Relaxed crystal structures

Ca3ScAs3 (R3c), relaxed in r2SCAN:
{"group": "R3c", "cell": {"a": 12.499, "c": 7.393}, "sites": [["Sc", "6a", 0, 0, 0.15], ["Ca", "18b", 0.8777, 0.2579, 0.6511], ["As", "18b", 0.8439, 0.0402, 0.4466]]}

Be5SiAs2 (I-4m2), relaxed in r2SCAN:
{"group": "I-4m2", "cell": {"a": 3.721, "c": 15.998}, "sites": [["Si", "2a", 0, 0, 0], ["As", "4e", 0, 0, 0.3327], ["Be", "4f", 0, 0.5, 0.0806], ["Be", "4f", 0, 0.5, 0.9145], ["Be", "2c", 0, 0.5, 0.25]]}
